Relaxed structures: Fm-3m CaF2(111) on R-3c CaCO3(0001)

7 cells of CaF2(111) on 4 of CaCO3(0001), with [3-1-2] along [1-210]; the film is strained by −1.4% and −1.4% in the plane and +1.5% along its normal. The learned potential PET-MAD placed the film on the substrate, for up to three pairs of terminations. DFT then relaxed up to 6 Å on each side of the interface, with the rest of the substrate held and the rest of the film rigid, and the same atoms of each slab alone.

The strained slab of Fm-3m CaF2(111) alone (42 Ca and 84 F atoms), relaxed in r2SCAN+rVV10:
126
Lattice="-10.0129 0 0 5.0064 -8.6714 0 0 0 30.72" pbc="T T F"
F 4.202 -7.95 6.609
F -2.234 -6.712 6.61
F 1.342 -5.472 6.609
F -5.094 -4.233 6.61
F -1.518 -2.995 6.61
F -7.955 -1.756 6.609
F -4.379 -0.518 6.609
Ca -3.664 -8.362 7.433
Ca -0.088 -7.124 7.433
Ca -6.525 -5.885 7.433
Ca -2.949 -4.646 7.433
Ca 0.627 -3.407 7.434
Ca -5.81 -2.169 7.433
Ca -2.234 -0.93 7.433
F 2.057 -7.537 8.243
F -4.38 -6.298 8.243
F -0.803 -5.06 8.243
F -7.239 -3.821 8.243
F -3.664 -2.583 8.244
F -0.088 -1.343 8.243
F -6.525 -0.104 8.243
F -3.665 -8.363 9.784
F -0.089 -7.124 9.784
F -6.526 -5.886 9.784
F -2.95 -4.647 9.784
F 0.626 -3.408 9.783
F -5.811 -2.169 9.784
F -2.234 -0.93 9.784
Ca 2.056 -7.537 10.595
Ca -4.381 -6.298 10.595
Ca -0.805 -5.059 10.595
Ca -7.241 -3.821 10.595
Ca -3.665 -2.582 10.595
Ca -0.089 -1.343 10.595
Ca -6.526 -0.104 10.595
F 4.202 -7.95 11.399
F -2.235 -6.711 11.399
F 1.341 -5.472 11.399
F -5.096 -4.234 11.399
F -1.52 -2.995 11.399
F -7.957 -1.756 11.399
F -4.38 -0.518 11.399
F 2.055 -7.537 12.962
F -4.382 -6.299 12.962
F -0.806 -5.06 12.962
F -7.243 -3.821 12.962
F -3.667 -2.582 12.962
F -0.091 -1.344 12.962
F -6.528 -0.105 12.962
Ca 4.201 -7.95 13.77
Ca -2.236 -6.711 13.77
Ca 1.34 -5.473 13.77
Ca -5.097 -4.234 13.77
Ca -1.521 -2.995 13.77
Ca -7.958 -1.756 13.77
Ca -4.382 -0.517 13.77
F -3.665 -8.364 14.576
F -0.089 -7.125 14.576
F -6.526 -5.886 14.576
F -2.95 -4.647 14.576
F 0.626 -3.409 14.576
F -5.811 -2.17 14.576
F -2.235 -0.931 14.576
F 4.2 -7.95 16.143
F -2.236 -6.712 16.143
F 1.34 -5.473 16.143
F -5.097 -4.234 16.143
F -1.521 -2.995 16.143
F -7.958 -1.756 16.143
F -4.382 -0.518 16.143
Ca -3.667 -8.363 16.95
Ca -0.091 -7.124 16.95
Ca -6.527 -5.885 16.95
Ca -2.951 -4.647 16.95
Ca 0.625 -3.408 16.95
Ca -5.812 -2.169 16.95
Ca -2.236 -0.93 16.95
F 2.056 -7.538 17.757
F -4.38 -6.299 17.757
F -0.804 -5.06 17.757
F -7.241 -3.822 17.757
F -3.665 -2.583 17.757
F -0.089 -1.344 17.757
F -6.526 -0.105 17.757
F -3.665 -8.364 19.325
F -0.089 -7.125 19.325
F -6.526 -5.886 19.325
F -2.95 -4.648 19.325
F 0.626 -3.409 19.325
F -5.811 -2.17 19.325
F -2.235 -0.931 19.325
Ca 2.054 -7.54 20.137
Ca -4.383 -6.301 20.137
Ca -0.807 -5.062 20.137
Ca -7.244 -3.823 20.137
Ca -3.668 -2.585 20.137
Ca -0.092 -1.346 20.137
Ca -6.528 -0.107 20.137
F 4.203 -7.95 20.943
F -2.234 -6.712 20.943
F 1.342 -5.473 20.943
F -5.095 -4.234 20.943
F -1.519 -2.995 20.943
F -7.956 -1.757 20.943
F -4.38 -0.518 20.943
F 2.057 -7.534 22.484
F -4.38 -6.295 22.484
F -0.804 -5.056 22.484
F -7.24 -3.817 22.484
F -3.664 -2.579 22.484
F -0.088 -1.34 22.484
F -6.525 -0.101 22.484
Ca 4.203 -7.948 23.299
Ca -2.234 -6.709 23.299
Ca 1.342 -5.47 23.299
Ca -5.095 -4.231 23.299
Ca -1.518 -2.993 23.299
Ca -7.955 -1.754 23.299
Ca -4.379 -0.515 23.299
F -3.664 -8.359 24.135
F -0.088 -7.12 24.135
F -6.525 -5.881 24.135
F -2.949 -4.642 24.135
F 0.627 -3.404 24.135
F -5.81 -2.165 24.135
F -2.234 -0.926 24.135

The interface (28 C, 70 Ca, 84 F and 84 O atoms), relaxed in r2SCAN+rVV10:
266
Lattice="-10.0129 0 0 5.0064 -8.6714 0 0 0 51.2" pbc="T T F"
O -0.975 -7.702 6.825
Ca -0.009 -5.676 6.786
O -3.478 -3.366 6.825
Ca -2.512 -1.34 6.786
O -2.382 -6.046 7.146
O -4.885 -1.711 7.146
O 3.72 -7.646 7.301
C -2.137 -7.304 7.27
O 1.216 -3.31 7.301
C -4.64 -2.968 7.27
O 1.543 -8.08 7.414
C 2.522 -7.225 7.379
O 2.207 -5.974 7.362
O -0.96 -3.744 7.414
C 0.018 -2.89 7.379
O -0.296 -1.639 7.362
O -2.88 -8.118 7.882
O -5.383 -3.783 7.882
Ca -2.757 -4.474 8.745
Ca -5.26 -0.138 8.745
Ca -4.856 -8.603 8.816
Ca -7.36 -4.267 8.816
O -1.286 -5.86 10.028
O -3.79 -1.525 10.028
O 0.649 -6.951 10.099
C 0.004 -5.836 10.098
O -1.854 -2.615 10.099
C -2.499 -1.5 10.098
O 0.634 -4.717 10.15
O -1.869 -0.382 10.15
O -4.4 -6.931 10.323
O -6.3 -5.789 10.251
C -5.022 -5.808 10.334
O -6.903 -2.595 10.323
O -8.803 -1.453 10.251
C -7.525 -1.472 10.334
O -4.346 -4.724 10.421
O -6.85 -0.388 10.421
Ca -2.503 -7.226 11.609
Ca 2.503 -7.226 11.609
Ca -5.006 -2.89 11.609
Ca 0 -2.89 11.609
O -0.645 -7.553 13.008
O 4.361 -7.553 13.008
O -3.149 -5.454 13.008
O 1.858 -5.454 13.008
O -6.219 -4.336 13.008
C -2.503 -4.336 13.008
O -1.212 -4.336 13.008
C 2.503 -4.336 13.008
O -3.149 -3.218 13.008
O 1.858 -3.218 13.008
O -5.652 -1.118 13.008
O -0.645 -1.118 13.008
O -8.722 0 13.008
C -5.006 0 13.008
O -3.716 0 13.008
C 0 0 13.008
Ca -5.006 -5.781 14.406
Ca 0 -5.781 14.406
Ca -7.51 -1.445 14.406
Ca -2.503 -1.445 14.406
O -1.858 -8.344 15.805
O 3.149 -8.344 15.805
O -3.794 -7.226 15.805
C -2.503 -7.226 15.805
O 1.212 -7.226 15.805
C 2.503 -7.226 15.805
O -1.858 -6.108 15.805
O 3.149 -6.108 15.805
O -4.361 -4.008 15.805
O 0.645 -4.008 15.805
O -6.297 -2.89 15.805
C -5.006 -2.89 15.805
O -1.291 -2.89 15.805
C 0 -2.89 15.805
O -4.361 -1.773 15.805
O 0.645 -1.773 15.805
Ca -2.503 -4.336 17.203
Ca 2.503 -4.336 17.203
Ca -5.006 0 17.203
Ca 0 0 17.203
O -5.652 -6.899 18.602
O -0.645 -6.899 18.602
C -5.006 -5.781 18.602
O -3.716 -5.781 18.602
C 0 -5.781 18.602
O 1.291 -5.781 18.602
O -5.652 -4.663 18.602
O -0.645 -4.663 18.602
O -8.155 -2.563 18.602
O -3.149 -2.563 18.602
C -7.51 -1.445 18.602
O -6.219 -1.445 18.602
C -2.503 -1.445 18.602
O -1.212 -1.445 18.602
O -8.155 -0.327 18.602
O -3.149 -0.327 18.602
Ca 2.478 -7.26 19.925
Ca -0.093 -2.874 20.009
Ca -2.479 -7.232 20.068
Ca -4.924 -2.881 20.059
O -9.309 -0.915 21.014
C -5.001 -8.537 21.25
O 0.515 -7.509 21.18
O 3.727 -8.63 21.314
O 2.975 -5.522 21.336
C 2.477 -4.34 21.338
O -6.767 -3.318 21.322
C -4.994 -0.016 21.332
O -4.429 -7.401 21.41
O 1.204 -4.174 21.42
O -4.234 -1.046 21.412
O -6.277 -0.138 21.416
O -1.831 -5.402 21.566
C -2.523 -4.313 21.616
O -1.922 -3.167 21.645
O -3.809 -4.365 21.728
Ca -7.779 -1.615 22.561
Ca 0.273 -5.858 22.803
Ca -5.438 -5.894 22.998
Ca -2.279 -1.12 23.033
O 0.252 -2.053 23.53
O 1.364 -7.932 23.855
O -2.616 -8.512 23.994
O -6.199 -2.323 24.041
O 3.563 -7.764 24.119
C 2.424 -7.193 24.066
O 2.299 -5.924 24.092
C -2.597 -7.255 24.166
O -3.632 -6.521 24.188
O -0.23 -4.151 24.178
C -0.399 -2.881 24.218
O -3.996 -2.199 24.218
C -5.083 -2.892 24.264
O -1.442 -6.675 24.39
Ca -2.615 -4.408 24.369
O -5 -4.133 24.601
Ca -5.44 -0.188 24.772
O -1.413 -2.456 24.927
F 0.208 -7.257 26.524
F -2.635 -4.522 26.569
F -5.492 -1.626 26.596
F -3.239 -8.166 26.723
F -6.204 -5.719 26.709
F 1.012 -3.145 26.684
F -1.965 -0.618 26.846
Ca 1.69 -5.24 27.321
Ca -1.169 -2.72 27.32
Ca -5.457 -7.723 27.396
Ca -4.805 -4.067 27.363
Ca -1.868 -6.548 27.499
Ca -7.654 -1.529 27.537
Ca -3.966 -0.315 27.737
F -0.448 -4.898 28.146
F -4.014 -6.064 28.244
F -6.853 -3.566 28.207
F -3.373 -2.458 28.232
F 2.331 -7.232 28.33
F 0.242 -1.11 28.271
F -1.16 -8.556 28.407
F -5.478 -7.714 29.788
F -1.892 -6.472 29.828
F 1.676 -5.191 29.775
F -4.774 -4.032 29.801
F -1.189 -2.792 29.761
F -7.633 -1.547 29.848
F -4.011 -0.323 29.953
Ca 2.411 -7.277 30.642
Ca -4.048 -6.075 30.606
Ca -0.453 -4.823 30.587
Ca -6.904 -3.601 30.613
Ca -3.316 -2.411 30.634
Ca 0.226 -1.123 30.613
Ca -1.194 -8.551 30.684
F -3.342 -8.137 31.428
F 0.255 -6.877 31.423
F -6.188 -5.655 31.436
F -2.605 -4.435 31.431
F 0.951 -3.181 31.431
F -5.475 -1.966 31.435
F -1.881 -0.716 31.431
F -1.182 -8.552 32.989
F 2.394 -7.313 32.989
F -4.042 -6.074 32.989
F -0.466 -4.835 32.989
F -6.903 -3.597 32.989
F -3.327 -2.358 32.989
F 0.249 -1.119 32.989
Ca -3.327 -8.139 33.797
Ca 0.249 -6.9 33.797
Ca -6.188 -5.661 33.797
Ca -2.612 -4.423 33.797
Ca 0.964 -3.184 33.797
Ca -5.472 -1.945 33.797
Ca -1.896 -0.706 33.797
F -5.473 -7.728 34.604
F -1.896 -6.489 34.604
F 1.68 -5.25 34.604
F -4.757 -4.011 34.604
F -1.181 -2.772 34.604
F -7.618 -1.534 34.604
F -4.042 -0.295 34.604
F -3.327 -8.139 36.17
F 0.249 -6.9 36.17
F -6.188 -5.661 36.17
F -2.612 -4.423 36.17
F 0.964 -3.184 36.17
F -5.473 -1.945 36.17
F -1.897 -0.706 36.17
Ca -5.472 -7.726 36.977
Ca -1.896 -6.487 36.977
Ca 1.68 -5.248 36.977
Ca -4.757 -4.01 36.977
Ca -1.181 -2.771 36.977
Ca -7.618 -1.532 36.977
Ca -4.042 -0.293 36.977
F -1.181 -8.553 37.785
F 2.395 -7.315 37.785
F -4.042 -6.076 37.785
F -0.466 -4.837 37.785
F -6.903 -3.598 37.785
F -3.327 -2.36 37.785
F 0.249 -1.121 37.785
F -5.473 -7.728 39.352
F -1.897 -6.489 39.352
F 1.679 -5.25 39.352
F -4.758 -4.011 39.352
F -1.181 -2.773 39.352
F -7.618 -1.534 39.352
F -4.042 -0.295 39.352
Ca -1.184 -8.552 40.164
Ca 2.392 -7.314 40.164
Ca -4.045 -6.075 40.164
Ca -0.469 -4.836 40.164
Ca -6.906 -3.597 40.164
Ca -3.33 -2.358 40.164
Ca 0.246 -1.12 40.164
F -3.326 -8.141 40.97
F 0.25 -6.902 40.97
F -6.187 -5.663 40.97
F -2.611 -4.425 40.97
F 0.965 -3.186 40.97
F -5.472 -1.947 40.97
F -1.896 -0.708 40.97
F -1.177 -8.552 42.512
F 2.399 -7.313 42.512
F -4.038 -6.074 42.512
F -0.462 -4.836 42.512
F -6.899 -3.597 42.512
F -3.323 -2.358 42.512
F 0.253 -1.119 42.512
Ca -3.324 -8.14 43.326
Ca 0.252 -6.901 43.326
Ca -6.184 -5.662 43.326
Ca -2.608 -4.424 43.326
Ca 0.968 -3.185 43.326
Ca -5.469 -1.946 43.326
Ca -1.893 -0.707 43.326
F -5.468 -7.726 44.162
F -1.892 -6.487 44.162
F 1.684 -5.248 44.162
F -4.752 -4.009 44.162
F -1.176 -2.771 44.162
F -7.613 -1.532 44.162
F -4.037 -0.293 44.162
